Relaxed crystal structures

RbMn2AlO6 (Cmcm), relaxed in r2SCAN+rVV10:
{"group": "Cmcm", "cell": {"a": 8.478, "b": 4.9, "c": 13.351}, "sites": [["Al", "4a", 0, 0, 0], ["Mn", "8e", 0.3329, 0, 0], ["Rb", "4c", 0, 0.6633, 0.25], ["O", "8f", 0, 0.3342, 0.0726], ["O", "16h", 0.1667, 0.8329, 0.0728]]}

RbMn3O6 (Cmcm), relaxed in r2SCAN+rVV10:
{"group": "Cmcm", "cell": {"a": 8.527, "b": 5.035, "c": 13.372}, "sites": [["Mn", "4a", 0, 0, 0], ["Mn", "8e", 0.334, 0, 0], ["Rb", "4c", 0, 0.6824, 0.25], ["O", "8f", 0, 0.3565, 0.0754], ["O", "16h", 0.17, 0.8293, 0.0727]]}

RbAl2AsO6 (P-31m), relaxed in r2SCAN+rVV10:
{"group": "P-31m", "cell": {"a": 4.865, "c": 6.816}, "sites": [["As", "1a", 0, 0, 0], ["Rb", "1b", 0, 0, 0.5], ["Al", "2c", "1/3", "2/3", 0], ["O", "6k", 0.3225, 0, 0.1416]]}

RbNi2AlO6 (P-31m), no spin, relaxed in r2SCAN+rVV10:
{"group": "P-31m", "cell": {"a": 4.798, "c": 6.735}, "sites": [["Al", "1a", 0, 0, 0], ["Rb", "1b", 0, 0, 0.5], ["Ni", "2c", "1/3", "2/3", 0], ["O", "6k", 0.338, 0, 0.1441]]}

RbMn2AlO6 (P-31c), relaxed in r2SCAN+rVV10:
{"group": "P-31c", "cell": {"a": 4.896, "c": 13.45}, "sites": [["Al", "2b", 0, 0, 0], ["Rb", "2c", "1/3", "2/3", 0.25], ["Mn", "4f", "1/3", "2/3", 0.9976], ["O", "12i", 0.3327, -0.0023, 0.0722]]}

RbMn2AlO6 (C2/m), relaxed in r2SCAN+rVV10:
{"group": "C2/m", "cell": {"a": 4.9, "b": 8.478, "c": 7.446, "beta": 116.26}, "sites": [["Al", "2a", 0, 0, 0], ["Rb", "2c", 0, 0, 0.5], ["Mn", "4g", 0, 0.3329, 0], ["O", "4i", 0.4317, 0, 0.1452], ["O", "8j", 0.9307, 0.1668, 0.1455]]}

RbMn2AlO6 (P2/m), relaxed in r2SCAN+rVV10:
{"group": "P2/m", "cell": {"a": 4.897, "b": 8.488, "c": 7.431, "beta": 116.1}, "sites": [["Mn", "1a", 0, 0, 0], ["Mn", "1e", 0.5, 0.5, 0], ["Mn", "2j", 0.5, 0.1698, 0], ["Al", "2i", 0, 0.3361, 0], ["Rb", "1c", 0, 0, 0.5], ["Rb", "1h", 0.5, 0.5, 0.5], ["O", "2m", 0.4308, 0, 0.1472], ["O", "2n", 0.9283, 0.5, 0.1439], ["O", "4o", 0.9295, 0.1661, 0.1445], ["O", "4o", 0.4333, 0.3321, 0.1466]]}
